Relaxed point defects in TaLiAu2O4 (C2/c)

Each is one defect in a periodic cell, named by the atoms that it adds and removes. Nearby atoms may have rearranged, and its site needn't be the most stable one. Unless it was free, the lattice is the bulk crystal's, which may come from another functional.

One O vacancy (Au20Li10O39Ta10, charge +2), loosely relaxed in r2SCAN:
79
Lattice="-8.0047 -3.1165 5.0228 3.4735 -3.1165 10.1834 -6.4943 9.3496 -0.0459" pbc="T T T"
Au -3.626 2.331 1.233
Li -6.878 6.978 1.254
O -1.644 2.236 1.704
O -1.638 -0.667 1.879
O -6.323 3.773 3.155
O -6.321 0.81 3.268
O -6.414 7.066 3.291
Ta -7.539 2.161 3.717
Li -1.376 2.214 3.74
Li -7.644 5.461 3.725
Ta -1.206 -0.986 3.802
Au -4.362 0.72 3.798
Au -4.301 3.844 3.772
Au -10.888 6.959 3.773
Au -4.472 7.025 3.803
O -8.883 0.895 4.137
O -2.229 3.901 4.222
O -8.925 7.036 4.266
O -2.402 0.647 4.425
O -8.86 3.778 4.369
O -13.606 5.566 5.628
O -0.637 -0.664 5.71
O -7.1 2.432 5.661
O -7.098 -0.815 5.869
O -7.049 5.346 5.899
Li -8.619 0.724 6.068
Ta -8.332 4.05 6.249
Ta -8.324 -2.173 6.305
Au -11.561 2.322 6.302
Au -5.14 2.316 6.314
Au -11.638 5.445 6.279
Li -1.864 -2.337 6.395
Au -5.135 -0.686 6.404
Ta -1.833 0.969 6.352
Au -5.067 5.451 6.352
O -3.156 2.243 6.766
O -9.664 5.266 6.798
O -9.552 2.327 6.872
O -3.084 5.575 6.935
O -3.141 -0.629 6.961
O -7.91 -2.465 8.231
O -7.909 3.6 8.224
O -1.345 0.68 8.252
O -1.35 -2.22 8.434
Au -5.937 -2.279 8.835
Au -6.073 0.811 8.792
Ta -9.492 2.449 8.835
Au -5.929 3.73 8.827
Li -9.071 5.604 8.838
Au 0.629 -2.376 8.905
Ta -2.652 -0.907 8.892
Li -2.605 2.323 8.889
Ta -2.702 5.234 8.873
O -3.955 -2.198 9.312
O -3.952 3.92 9.318
O 2.607 -2.478 9.546
O -3.767 0.713 9.492
O -10.522 3.891 9.486
O -8.662 2.521 10.639
O -2.12 -0.686 10.824
O -2.104 -3.937 10.904
O -8.577 -0.841 10.882
O -2.068 2.298 11.016
Au -6.591 -0.685 11.318
Li -9.817 0.744 11.335
Au -6.682 2.338 11.276
Au -6.663 -3.865 11.358
Au -0.128 -3.882 11.421
Li -3.397 -2.322 11.358
Ta -3.361 0.98 11.381
Ta -9.805 4.125 11.502
O -4.713 2.225 11.82
O -4.684 -4.012 11.856
O -4.626 -0.639 12.001
O -9.39 3.808 13.359
O -9.341 0.899 13.462
Au -7.381 -2.339 13.863
Au -7.363 0.764 13.927
Li -4.185 -3.844 13.964

One O vacancy (Au20Li10O39Ta10, charge +1, atomic moments summing to 0.9 μB), loosely relaxed in r2SCAN:
79
Lattice="-8.0047 -3.1165 5.0228 3.4735 -3.1165 10.1834 -6.4943 9.3496 -0.0459" pbc="T T T"
Au -3.648 2.33 1.222
Li -6.802 6.976 1.253
O -1.664 2.248 1.705
O -1.627 -0.676 1.881
O -6.301 3.747 3.137
O -6.327 0.808 3.267
O -6.303 7.112 3.333
Ta -7.541 2.165 3.723
Au -4.272 3.836 3.746
Li -7.598 5.453 3.733
Au -10.895 6.958 3.74
Ta -1.148 -0.991 3.802
Au -4.361 0.71 3.794
Li -1.345 2.2 3.76
O -8.895 0.899 4.141
O -8.91 7.052 4.206
O -8.87 3.781 4.347
O -2.395 0.636 4.418
O -13.623 5.568 5.632
O -0.661 -0.677 5.731
O -7.122 2.463 5.655
O -7.124 -0.827 5.832
O -7.082 5.346 5.852
Li -8.595 0.737 6.072
Ta -8.406 4.082 6.25
Ta -8.362 -2.165 6.288
Au 1.317 -0.753 6.333
Au -11.522 2.32 6.311
Au -5.164 2.342 6.302
Au -11.659 5.472 6.27
Au -5.101 5.452 6.315
Li -1.852 -2.333 6.382
Au -5.164 -0.694 6.378
Ta -1.87 0.959 6.358
O -9.687 5.36 6.746
O -3.182 2.248 6.762
O -3.13 5.558 6.94
O -3.176 -0.637 6.95
O -9.509 2.385 6.964
O -7.918 -2.446 8.219
O -7.881 3.857 8.22
O -1.385 0.671 8.257
O -1.382 -2.202 8.437
Au -5.945 -2.317 8.84
Au -6.506 0.991 8.813
Au -12.322 3.835 8.816
Au -5.903 3.876 8.833
Li -9.076 5.527 8.828
Au 0.601 -2.361 8.899
Ta -2.725 -0.924 8.882
Au 0.598 0.768 8.85
Ta -8.998 2.249 8.905
Li -2.657 2.324 8.878
Ta -2.668 5.249 8.867
O -10.206 0.857 9.185
O -3.969 -2.261 9.332
O -3.922 3.935 9.325
O -10.327 3.701 9.44
O 2.588 -2.475 9.533
O -3.861 0.678 9.498
O -2.14 -0.698 10.8
O -8.621 2.465 10.834
O -8.608 -0.857 10.899
O -2.107 -3.986 10.959
O -2.043 2.248 10.99
Au -6.607 -0.711 11.336
Au -0.124 -3.885 11.438
Li -3.381 -2.345 11.379
Li -9.854 0.745 11.356
Ta -3.374 0.966 11.36
Au -6.632 2.36 11.413
Ta -9.898 4.097 11.403
O -4.71 -3.979 11.83
O -4.645 2.27 11.876
O -4.637 -0.63 12.01
O -9.406 3.793 13.297
O -9.349 0.875 13.456
Li -4.173 -3.859 13.941
Au -7.374 0.744 13.928

One Ta vacancy (Au20Li10O40Ta9, charge -5), loosely relaxed in r2SCAN:
79
Lattice="-8.0047 -3.1165 5.0228 3.4735 -3.1165 10.1834 -6.4943 9.3496 -0.0459" pbc="T T T"
Au -3.722 5.588 1.208
Li -6.916 6.98 1.232
Au -3.573 2.693 1.394
O -1.79 -0.848 1.928
O -6.171 0.886 2.84
O -6.388 3.658 3.214
O -6.358 7.041 3.24
Ta -1.055 -0.868 3.645
Au -4.28 0.795 3.571
Au -10.828 7.007 3.723
Li -7.72 5.529 3.77
Au -4.384 6.924 3.76
Au -4.459 3.864 3.942
Ta -7.36 1.849 3.953
O -8.94 0.864 4.123
O -8.87 7.135 4.281
O -2.377 0.709 4.397
O -8.878 3.737 4.401
O -2.563 3.978 4.664
O -6.868 0.097 5.185
O -13.448 5.423 5.594
O -7.043 2.639 5.745
O -0.708 -0.7 5.778
O -7.089 5.442 5.86
Au -5.135 -0.456 6.1
Li -1.93 -2.289 6.226
Au 1.302 -0.832 6.299
Li -8.35 0.347 6.264
Ta -1.89 0.929 6.307
Ta -8.401 4.134 6.274
Au -11.569 5.555 6.286
Au -5.108 2.437 6.429
Au -5.099 5.492 6.382
O -9.767 2.674 6.819
O -9.599 5.527 6.811
O -3.14 2.224 6.895
O -3.189 -0.665 6.979
O -3.106 5.517 6.968
O -9.838 0.114 7.327
O -7.932 3.68 8.164
O -1.41 0.652 8.274
O -7.864 -2.496 8.422
O -7.802 0.849 8.421
O -1.303 -2.243 8.486
Ta -9.385 1.853 8.593
Li -8.962 -0.94 8.697
Li -9.118 5.388 8.809
Au -5.904 -2.359 8.854
Au 0.687 -2.322 8.94
Ta -2.61 -0.969 8.881
Au -5.861 0.741 8.908
Au 0.568 0.778 8.858
Li -2.592 2.417 8.907
Au -5.969 3.831 8.858
Ta -2.718 5.363 9.045
O -3.913 -2.266 9.315
O 2.652 -2.436 9.351
O -10.414 3.61 9.351
O -3.972 3.973 9.42
O -3.912 0.597 9.54
O -8.679 2.344 10.616
O -2.146 -4.071 10.81
O -2.067 -0.643 10.757
O -8.556 -0.934 10.979
O -2.227 2.188 11.028
Li -3.446 -2.491 11.307
Au -6.747 2.27 11.344
Ta -9.85 3.897 11.299
Au -0.186 -3.949 11.358
Au -6.562 -0.833 11.468
Li -9.881 0.79 11.499
Ta -3.484 0.832 11.496
O -4.693 -4.14 11.685
O -4.764 2.143 11.919
O -4.599 -0.783 12.102
O -9.328 3.755 13.227
O -9.397 0.878 13.42
Au -7.404 0.759 13.932
Li -4.214 -4.079 13.979

One Au vacancy (Au19Li10O40Ta10, charge -1), loosely relaxed in r2SCAN:
79
Lattice="-8.0047 -3.1165 5.0228 3.4735 -3.1165 10.1834 -6.4943 9.3496 -0.0459" pbc="T T T"
Au -3.642 2.364 1.22
Li -6.892 6.989 1.225
O -1.659 2.258 1.702
O -1.627 -0.693 1.858
O -6.375 3.777 3.149
O -6.336 0.858 3.288
O -6.323 7.08 3.287
Ta -7.623 2.142 3.747
Li -7.656 5.501 3.735
Au -10.883 7.002 3.72
Ta -1.064 -0.919 3.787
Au -4.353 0.747 3.788
Au -4.395 3.859 3.771
O -8.912 0.858 4.208
O -2.408 3.965 4.241
O -8.896 7.139 4.17
O -2.39 0.66 4.436
O -8.868 3.783 4.363
O -13.626 5.575 5.642
O -0.636 -0.662 5.737
O -7.134 2.454 5.676
O -7.088 -0.844 5.826
O -7.095 5.382 5.831
Li -1.881 -2.322 6.315
Au -5.122 -0.77 6.344
Li -8.382 0.754 6.28
Au -11.598 2.373 6.271
Au -5.158 2.36 6.314
Li -1.881 3.877 6.348
Ta -8.381 4.091 6.286
Au -11.665 5.502 6.282
Au -5.112 5.483 6.313
Ta -8.34 -2.155 6.361
Ta -1.875 0.964 6.362
O -9.678 5.376 6.711
O -3.173 2.26 6.799
O -3.148 -0.671 6.947
O -9.619 2.451 6.899
O -3.134 5.558 6.943
O -7.938 -2.452 8.216
O -7.901 3.793 8.215
O -1.386 0.689 8.257
O -1.344 -2.244 8.399
O -7.832 0.862 8.37
Li -9.119 -0.8 8.829
Ta -9.127 2.145 8.825
Au -12.353 3.884 8.801
Au -5.921 3.869 8.841
Li -9.142 5.507 8.844
Au 0.63 -2.348 8.9
Ta -2.733 -1.039 8.876
Au -5.859 0.717 8.86
Au 0.579 0.761 8.882
Li -2.624 2.344 8.867
Ta -2.677 5.281 8.88
O -3.934 3.957 9.325
O -3.871 -2.336 9.376
O -10.386 3.766 9.436
O 2.602 -2.464 9.545
O -3.897 0.641 9.489
O -8.645 2.444 10.747
O -2.151 -0.658 10.797
O -8.606 -0.85 10.899
O -2.107 2.275 10.946
O -2.104 -4 10.974
Li -3.434 -2.358 11.347
Au -6.666 -3.851 11.352
Au -0.119 -3.891 11.428
Au -6.623 -0.75 11.382
Ta -3.36 0.953 11.405
Au -6.665 2.35 11.37
Ta -9.905 4.082 11.36
O -4.679 2.228 11.837
O -4.699 -3.984 11.865
O -4.654 -0.661 12.021
O -9.398 3.776 13.278
O -9.365 0.887 13.469
Au -7.378 0.767 13.929
Li -4.158 -3.898 13.963

One interstitial O atom (Au20Li10O41Ta10, charge -2), loosely relaxed in r2SCAN:
81
Lattice="-8.0047 -3.1165 5.0228 3.4735 -3.1165 10.1834 -6.4943 9.3496 -0.0459" pbc="T T T"
Au -3.64 2.409 1.197
Li -6.884 6.966 1.204
Au -3.739 5.558 1.36
O -1.664 2.266 1.706
O -1.629 -0.666 1.89
O -6.316 3.767 3.081
O -6.36 0.941 3.349
O -6.344 7.081 3.329
Ta -1.135 -0.966 3.817
Au -4.387 0.822 3.806
Ta -7.839 2.14 3.811
Au -4.358 3.857 3.77
Au -10.923 7.036 3.759
Li -7.396 5.436 3.899
Au -4.359 6.99 3.872
O -8.725 4.097 4.109
O -8.945 7.147 4.198
O -2.379 3.984 4.337
O -2.385 0.684 4.426
O -9.114 2.14 5.339
O -6.906 2.543 5.61
O -0.652 -0.676 5.733
O -13.64 5.559 5.662
O -7.106 -0.873 5.839
O -7.164 5.25 5.88
Ta -8.547 3.845 6.176
Ta -8.404 -2.17 6.278
Au 1.337 -0.787 6.299
Au -5.121 -0.733 6.322
Ta -1.868 0.967 6.342
Au -5.025 2.442 6.265
Au -11.639 5.471 6.252
Li -1.832 -2.561 6.355
Li -8.312 0.684 6.356
Li -1.908 3.881 6.362
Au -5.179 5.433 6.35
O -9.658 5.357 6.69
O -3.149 -0.623 6.938
O -3.087 2.3 6.853
O -3.154 5.584 6.998
O -9.975 2.737 7.344
O -7.913 -2.448 8.214
O -7.891 3.721 8.172
O -1.387 0.65 8.262
O -7.882 0.852 8.296
O -1.38 -2.271 8.399
Au 0.639 0.626 8.744
Li -9.163 5.432 8.72
Au -5.93 -2.369 8.82
Li -9.157 -0.728 8.812
Au -5.885 0.765 8.816
Au -5.927 3.848 8.808
Au 0.599 -2.412 8.892
Ta -2.67 -0.976 8.853
Ta -9.087 2.188 8.937
Li -2.603 2.315 8.896
Ta -2.653 5.246 8.882
O -3.946 -2.278 9.278
O -3.935 3.953 9.32
O -3.906 0.635 9.46
O 2.56 -2.52 9.562
O -10.404 3.786 9.586
O -2.143 -0.667 10.757
O -8.581 -0.865 10.887
O -2.148 2.259 10.857
O -8.644 2.464 10.868
O -2.095 -3.909 10.982
Au -6.603 -0.739 11.354
Ta -3.401 0.95 11.424
Au -6.637 2.405 11.367
Ta -9.846 4.125 11.427
Au -0.127 -3.84 11.462
Li -3.369 -2.299 11.515
O -4.69 -3.995 11.744
O -4.657 2.296 11.773
O -4.647 -0.638 11.978
O -9.443 3.823 13.381
O -9.308 0.891 13.487
O -5.347 -2.612 13.846
Au -7.281 0.862 13.868
Li -3.936 -3.831 13.997

One interstitial Ta atom (Au20Li10O40Ta11, charge +5), loosely relaxed in r2SCAN:
81
Lattice="-8.0047 -3.1165 5.0228 3.4735 -3.1165 10.1834 -6.4943 9.3496 -0.0459" pbc="T T T"
Ta -5.298 7.036 0.952
Au -3.672 2.321 1.247
Au -3.457 5.135 1.207
O -1.7 2.42 1.739
O -1.666 -0.45 1.893
O -6.183 7.256 2.726
O -6.352 3.683 3.075
O -6.305 0.778 3.324
Au -10.818 6.952 3.587
Au -4.399 3.811 3.735
Li -7.798 5.323 3.695
Ta -1.048 -0.859 3.788
Au -4.333 0.702 3.8
Ta -7.543 2.094 3.826
O -8.78 7.121 3.955
O -8.887 0.841 4.178
O -2.432 4 4.184
O -2.342 0.604 4.397
O -8.83 3.724 4.362
O -0.579 -0.701 5.68
O -7.06 2.443 5.713
O -7.029 5.378 5.686
O -13.46 5.899 5.666
O -7.08 -0.711 5.907
Li -2.004 3.849 6.148
Au -5.062 5.402 6.173
Au -11.461 5.851 6.231
Li -1.697 -2.372 6.316
Au 1.382 -0.842 6.302
Au -5.087 -0.635 6.336
Li -8.294 0.866 6.336
Ta -1.94 0.952 6.339
Ta -8.291 4.092 6.292
Ta -8.4 -1.944 6.364
Au -5.111 2.391 6.409
O -9.56 5.429 6.676
O -9.574 2.446 6.841
O -3.111 -0.672 6.932
O -3.132 2.316 6.89
O -3.116 5.432 6.901
O -7.864 -2.34 8.228
O -1.344 0.607 8.224
O -7.925 3.774 8.191
O -1.285 -2.32 8.346
O -7.804 0.881 8.413
Au -5.689 4.269 8.618
Au -12.335 3.917 8.73
Au 0.638 0.677 8.819
Ta -9.107 2.17 8.78
Li -9.119 5.436 8.77
Ta -2.842 5.443 8.791
Au -5.878 -2.305 8.852
Au 0.659 -2.323 8.903
Ta -2.551 -1.027 8.851
Li -9.053 -0.692 8.917
Au -5.833 0.8 8.878
Li -2.666 2.194 8.853
O -3.895 -2.266 9.262
O -3.846 0.639 9.446
O -10.406 3.758 9.455
O 2.627 -2.379 9.55
O -3.548 4.058 10.062
O -8.669 2.397 10.744
O -2.154 -0.758 10.789
O -2.084 -3.968 10.903
O -8.626 -0.895 10.933
O -2.039 1.993 10.966
Ta -9.789 4.048 11.321
Au -0.145 -3.74 11.405
Li -3.417 -2.432 11.363
Au -6.66 -0.83 11.405
Ta -3.595 0.71 11.399
Au -6.739 2.195 11.37
Li -4.769 3.907 11.444
O -4.669 -4.11 11.842
O -4.761 2.091 11.913
O -4.666 -0.809 12.014
O -9.401 3.624 13.285
Li -4.151 -3.836 13.891
Au -7.357 0.759 14.085
O -9.408 0.919 14.079

One interstitial Ta atom (Au20Li10O40Ta11, charge +3), loosely relaxed in r2SCAN:
81
Lattice="-8.0047 -3.1165 5.0228 3.4735 -3.1165 10.1834 -6.4943 9.3496 -0.0459" pbc="T T T"
Au -3.641 2.403 1.221
Li -6.987 7.017 1.187
O -1.657 2.229 1.729
O -1.576 -0.677 1.916
O -6.276 3.775 2.992
O -6.25 0.868 3.247
O -6.279 7.005 3.268
Au -4.296 0.792 3.735
Au -4.339 3.92 3.672
Ta -1.009 -1.025 3.816
Li -1.238 2.378 3.778
Li -7.496 5.423 3.781
Au -10.874 7.054 3.757
Ta -7.503 2.141 3.865
O -8.887 7.152 4.215
O -2.33 0.709 4.335
O -8.695 0.803 4.294
O -2.415 4.006 4.295
O -8.664 3.795 4.388
O -13.608 5.575 5.599
O -6.989 2.473 5.72
O -0.647 -0.645 5.763
O -7.047 -0.877 5.89
Au -11.095 2.3 5.855
O -7.035 5.403 5.914
Ta -2.046 0.89 6.221
Au -5.076 -0.789 6.34
Au 1.351 -0.801 6.344
Au -5.048 2.355 6.29
Ta -8.316 4.094 6.348
Au -11.635 5.438 6.259
Au -5.063 5.474 6.325
Li -1.816 -2.37 6.35
Ta -8.34 -2.147 6.379
Li -8.273 0.736 6.371
Li -1.933 3.905 6.372
O -9.65 5.34 6.741
O -3.098 5.565 6.944
O -3.102 -0.711 6.965
O -3.154 2.237 7.032
O -9.34 2.402 6.991
O -7.845 -2.475 8.265
O -1.381 0.613 8.284
O -7.887 3.832 8.318
O -1.354 -2.289 8.438
O -7.905 0.688 8.459
Li -4.093 2.273 8.699
Au 0.813 0.45 8.834
Au -12.298 3.809 8.772
Au -5.879 -2.484 8.887
Au 0.607 -2.381 8.921
Ta -2.72 -1.112 8.905
Au -5.996 0.508 8.946
Ta -9.051 2.121 8.905
Au -5.979 4.006 8.918
Li -9.125 5.369 8.858
Ta -2.796 5.46 8.894
Ta -1.295 2.307 9.203
O -3.907 -2.441 9.412
O -4.004 4.092 9.359
O -4.034 0.454 9.477
O -10.35 3.749 9.457
O 2.582 -2.392 9.562
O -2.513 2.263 10.558
O -2.152 -0.602 10.742
O -8.61 2.43 10.825
O -2.064 -3.987 11.009
O -8.686 -0.94 11.107
Ta -3.645 0.798 11.437
Au -6.643 2.383 11.391
Ta -9.865 4.085 11.36
Au -0.087 -3.851 11.492
Li -3.352 -2.443 11.486
Au -6.712 -0.836 11.531
O -4.678 -4.006 11.882
O -4.699 2.249 11.966
O -4.712 -0.719 12.081
O -9.377 3.765 13.314
O -9.392 0.908 13.428
Au -7.187 1.068 13.868
Li -3.974 -3.824 14.005

One interstitial Ta atom (Au20Li10O40Ta11, charge +2, atomic moments summing to 0.8 μB), loosely relaxed in r2SCAN:
81
Lattice="-8.0047 -3.1165 5.0228 3.4735 -3.1165 10.1834 -6.4943 9.3496 -0.0459" pbc="T T T"
Au -3.659 2.431 1.179
Li -6.999 6.983 1.186
O -1.678 2.273 1.753
O -1.577 -0.678 1.922
O -6.245 3.802 2.96
O -6.166 0.883 3.158
O -6.287 6.996 3.219
Au -4.244 0.813 3.72
Au -4.326 3.935 3.66
Li -7.532 5.442 3.739
Au -10.838 7.048 3.731
Ta -0.958 -1.008 3.846
Li -1.262 2.382 3.763
Ta -7.413 2.126 3.86
O -8.854 7.159 4.187
O -2.306 0.707 4.347
O -2.421 3.981 4.347
O -8.454 0.728 4.392
O -8.649 3.769 4.387
O -13.599 5.567 5.617
O -6.939 2.538 5.722
O -0.652 -0.629 5.787
O -7.023 5.439 5.884
O -7.057 -0.945 5.951
Au -11.324 2.469 6.004
Li -1.849 -2.381 6.324
Ta -8.433 -2.152 6.346
Au -5.1 -0.857 6.336
Ta -2.125 0.856 6.262
O -0.734 2.145 6.266
Au -5.034 2.385 6.342
Ta -8.28 4.1 6.335
Au -11.62 5.418 6.255
Au -5.054 5.525 6.32
Li -8.25 0.746 6.383
Li -1.969 3.907 6.357
Au 1.334 -0.737 6.458
O -9.624 5.344 6.712
O -3.14 -0.818 6.888
O -9.354 2.431 6.962
O -3.088 5.585 6.953
O -3.165 2.272 7.088
O -7.864 -2.473 8.246
O -1.665 0.532 8.264
O -7.87 3.832 8.302
O -1.36 -2.324 8.436
O -7.946 0.714 8.45
Au -12.307 3.795 8.728
Li -4.073 2.249 8.825
Li -9.102 5.364 8.841
Au -5.907 -2.535 8.891
Au 0.623 -2.261 8.902
Ta -2.738 -1.153 8.88
Ta -9.114 2.138 8.866
Au -5.963 4.036 8.894
Ta -2.712 5.448 8.914
Au -6.064 0.457 8.974
Ta -1.254 2.236 9.061
O -3.999 4.147 9.335
O -3.933 -2.508 9.369
O -10.361 3.757 9.439
O 2.612 -2.389 9.536
O -4.137 0.313 9.509
O -2.574 2.16 10.375
O -2.186 -0.674 10.726
O -8.606 2.453 10.779
O -2.059 -4 10.988
Ta -9.879 4.093 11.349
Ta -3.628 0.773 11.405
Au -6.647 2.37 11.363
Au -0.082 -3.849 11.468
Li -3.333 -2.439 11.461
Au -6.718 -0.891 11.611
O -4.663 -3.984 11.886
O -4.692 2.236 11.917
O -4.692 -0.736 12.123
O -9.352 3.792 13.303
O -9.328 0.925 13.416
Au -7.149 1.04 13.872
Li -3.847 -3.845 14.025
Au -7.096 -2.272 14.125

One interstitial Au atom (Au21Li10O40Ta10, charge +1), loosely relaxed in r2SCAN:
81
Lattice="-8.0047 -3.1165 5.0228 3.4735 -3.1165 10.1834 -6.4943 9.3496 -0.0459" pbc="T T T"
Au -3.651 2.335 1.244
Li -6.827 6.952 1.238
O -1.676 2.171 1.753
O -1.612 -0.742 1.921
O -6.301 3.814 3.143
O -6.243 0.921 3.244
O -6.314 7.04 3.338
Ta -1.121 -1.032 3.826
Au -4.302 0.775 3.794
Ta -7.519 2.215 3.789
Li -1.132 2.331 3.805
Au -4.338 3.867 3.778
Li -7.533 5.442 3.794
Au -10.92 7.079 3.773
Li -7.177 -0.646 3.916
O -8.917 7.051 4.238
O -2.371 3.938 4.282
O -2.362 0.609 4.43
O -8.67 0.897 4.36
O -8.756 3.869 4.394
O -0.627 -0.706 5.749
O -7.063 2.519 5.728
O -13.608 5.528 5.657
O -7.093 -0.924 5.859
O -7.055 5.423 5.898
Li -1.937 -2.376 6.336
Ta -8.375 -2.222 6.334
Au -5.109 -0.802 6.34
Li -8.289 0.781 6.322
Ta -1.854 0.92 6.329
Au -5.093 2.363 6.301
Au -11.645 5.469 6.307
Au -5.066 5.466 6.326
Au -11.594 2.388 6.394
Ta -8.312 4.105 6.35
O -3.121 2.244 6.778
O -9.664 5.342 6.773
O -3.142 -0.74 6.929
O -9.595 2.468 6.923
O -3.102 5.552 6.963
O -7.9 -2.499 8.241
O -1.519 0.551 8.24
O -7.832 3.748 8.253
O -1.426 -2.411 8.447
O -7.834 0.837 8.352
Ta -9.113 2.133 8.835
Li -2.929 2.19 8.761
Au -5.838 3.715 8.842
Au -12.332 3.837 8.833
Li -9.262 5.432 8.831
Au -5.936 -2.385 8.852
Ta -2.644 -1.037 8.866
Au -5.87 0.692 8.851
Ta -2.645 5.238 8.882
Au 0.491 -2.833 8.955
Au 1.316 -0.414 8.964
O -3.976 -2.282 9.332
O -3.829 3.826 9.286
O -10.35 3.76 9.444
O -3.914 0.604 9.502
O 2.486 -2.709 9.633
O -2.147 -0.694 10.784
O -8.615 2.445 10.758
O -8.578 -0.895 10.862
O -2.079 -3.989 11.002
O -2.079 2.235 11.012
Au -6.64 -3.895 11.273
Au -6.631 2.366 11.346
Li -3.365 -2.365 11.43
Au -6.604 -0.766 11.401
Li -9.808 0.746 11.35
Ta -3.381 0.947 11.405
Ta -9.863 4.072 11.385
Au -0.118 -3.938 11.521
O -4.668 -3.967 11.725
O -4.66 2.251 11.84
O -4.646 -0.639 12.086
O -9.453 3.868 13.346
O -9.174 1.083 13.426
Au -7.952 -1.274 13.899
Au -7.193 1.154 13.944

One interstitial Au atom (Au21Li10O40Ta10, charge +2, atomic moments summing to 1 μB), loosely relaxed in r2SCAN:
81
Lattice="-8.0047 -3.1165 5.0228 3.4735 -3.1165 10.1834 -6.4943 9.3496 -0.0459" pbc="T T T"
Au -3.638 2.342 1.246
Li -6.831 6.952 1.237
O -1.67 2.174 1.742
O -1.61 -0.737 1.925
O -6.306 3.808 3.141
O -6.244 0.923 3.251
O -6.3 7.037 3.345
Ta -1.113 -1.028 3.827
Au -4.303 0.779 3.793
Ta -7.526 2.212 3.789
Li -1.126 2.328 3.809
Au -4.344 3.86 3.773
Li -7.529 5.441 3.796
Au -10.909 7.078 3.773
Li -7.183 -0.652 3.909
O -8.913 7.057 4.235
O -8.691 0.896 4.342
O -2.379 3.939 4.268
O -2.36 0.607 4.427
O -8.766 3.878 4.389
O -0.61 -0.699 5.749
O -7.075 2.514 5.724
O -13.605 5.53 5.653
O -7.084 -0.922 5.856
O -7.052 5.419 5.902
Li -1.928 -2.374 6.338
Ta -8.364 -2.222 6.335
Au -5.101 -0.803 6.336
Li -8.293 0.771 6.312
Ta -1.868 0.917 6.33
Au -5.105 2.361 6.296
Ta -8.318 4.109 6.348
Au -11.644 5.475 6.302
Au -5.066 5.467 6.328
Au -11.613 2.408 6.408
O -3.134 2.244 6.769
O -9.667 5.347 6.77
O -3.136 -0.739 6.935
O -9.616 2.473 6.921
O -3.103 5.554 6.963
O -7.887 -2.499 8.241
O -1.506 0.561 8.24
O -7.835 3.743 8.249
O -7.831 0.833 8.357
O -1.412 -2.418 8.455
Ta -9.112 2.129 8.831
Li -2.944 2.186 8.755
Au -5.843 3.713 8.83
Au -12.332 3.84 8.843
Li -9.259 5.433 8.83
Au -5.923 -2.383 8.853
Ta -2.627 -1.035 8.872
Au -5.869 0.678 8.856
Ta -2.648 5.237 8.88
Au 0.495 -2.837 8.969
Au 1.286 -0.411 8.959
O -3.966 -2.275 9.329
O -3.836 3.826 9.274
O -10.361 3.76 9.442
O -3.913 0.597 9.501
O 2.482 -2.71 9.632
O -2.131 -0.686 10.789
O -8.618 2.446 10.753
O -8.575 -0.9 10.885
O -2.075 -3.989 11.006
O -2.081 2.241 11.026
Au -6.623 -3.908 11.265
Li -9.819 0.748 11.348
Au -6.634 2.365 11.338
Li -3.364 -2.364 11.431
Au -6.616 -0.776 11.415
Ta -3.388 0.945 11.405
Ta -9.853 4.069 11.389
Au -0.115 -3.936 11.525
O -4.667 -3.974 11.731
O -4.667 2.248 11.83
O -4.658 -0.642 12.081
O -9.44 3.862 13.345
O -9.168 1.085 13.429
Au -7.939 -1.258 13.931
Au -7.198 1.16 13.94

O in place of one Li atom (Au20Li9O41Ta10, charge -1), loosely relaxed in r2SCAN:
80
Lattice="-8.0047 -3.1165 5.0228 3.4735 -3.1165 10.1834 -6.4943 9.3496 -0.0459" pbc="T T T"
Li -6.865 7.032 1.216
Au -3.82 2.283 1.312
O -1.591 -0.659 1.842
O -1.991 2.048 2.113
O -6.386 3.811 3.111
O -6.332 0.843 3.293
O -6.32 7.132 3.297
Au -10.868 6.966 3.701
Ta -1.133 -0.934 3.762
Au -4.36 0.732 3.822
Ta -7.582 2.163 3.794
Au -4.42 3.899 3.777
Li -7.605 5.496 3.765
O -8.884 7.099 4.176
O -2.433 3.98 4.264
O -8.875 3.805 4.361
O -2.386 0.637 4.456
O -6.844 -1.129 5.626
O -13.642 5.532 5.64
O -0.606 -0.645 5.7
O -7.08 2.562 5.659
O -7.102 5.424 5.838
Ta -8.332 -2.077 6.24
Li -1.853 -2.347 6.318
Au -4.992 -0.839 6.278
Au -11.629 2.368 6.262
Au -5.136 2.371 6.307
Ta -8.385 4.101 6.281
Au -11.646 5.468 6.252
Au -5.116 5.505 6.319
O -9.004 -0.261 6.368
Ta -1.839 0.962 6.352
O -9.651 5.434 6.729
O -3.159 2.224 6.786
O -3.067 -0.678 6.94
O -9.692 2.584 6.912
O -3.143 5.572 6.954
O -7.897 -2.396 8.184
O -7.889 3.803 8.204
O -1.396 0.656 8.286
O -1.348 -2.264 8.44
O -7.816 0.924 8.541
Au -5.926 -2.342 8.822
Ta -9.167 2.156 8.769
Au -12.349 3.893 8.804
Au -5.913 3.882 8.82
Li -9.141 5.455 8.813
Au 0.631 -2.352 8.918
Ta -2.652 -0.986 8.866
Li -9.059 -0.717 8.902
Au -5.846 0.772 8.859
Au 0.577 0.758 8.868
Li -2.64 2.339 8.862
Ta -2.619 5.256 8.872
O -3.943 -2.274 9.309
O -3.928 3.976 9.298
O -3.875 0.681 9.435
O -10.381 3.8 9.437
O 2.602 -2.447 9.522
O -8.668 2.468 10.733
O -2.231 -0.673 10.783
O -8.589 -0.837 10.903
O -2.101 -3.962 10.95
O -2.125 2.221 10.951
Li -9.897 0.785 11.331
Au -6.648 -3.862 11.364
Au -0.106 -3.875 11.424
Li -3.439 -2.347 11.411
Au -6.606 -0.73 11.388
Ta -3.477 0.985 11.384
Au -6.692 2.392 11.359
Ta -9.863 4.076 11.356
O -4.674 -3.988 11.845
O -4.703 2.324 11.857
O -4.637 -0.628 12.013
O -9.377 3.738 13.263
O -9.363 0.829 13.424
Li -4.126 -3.843 13.931
Au -7.374 0.756 13.913
O -5.453 -2.191 14.195
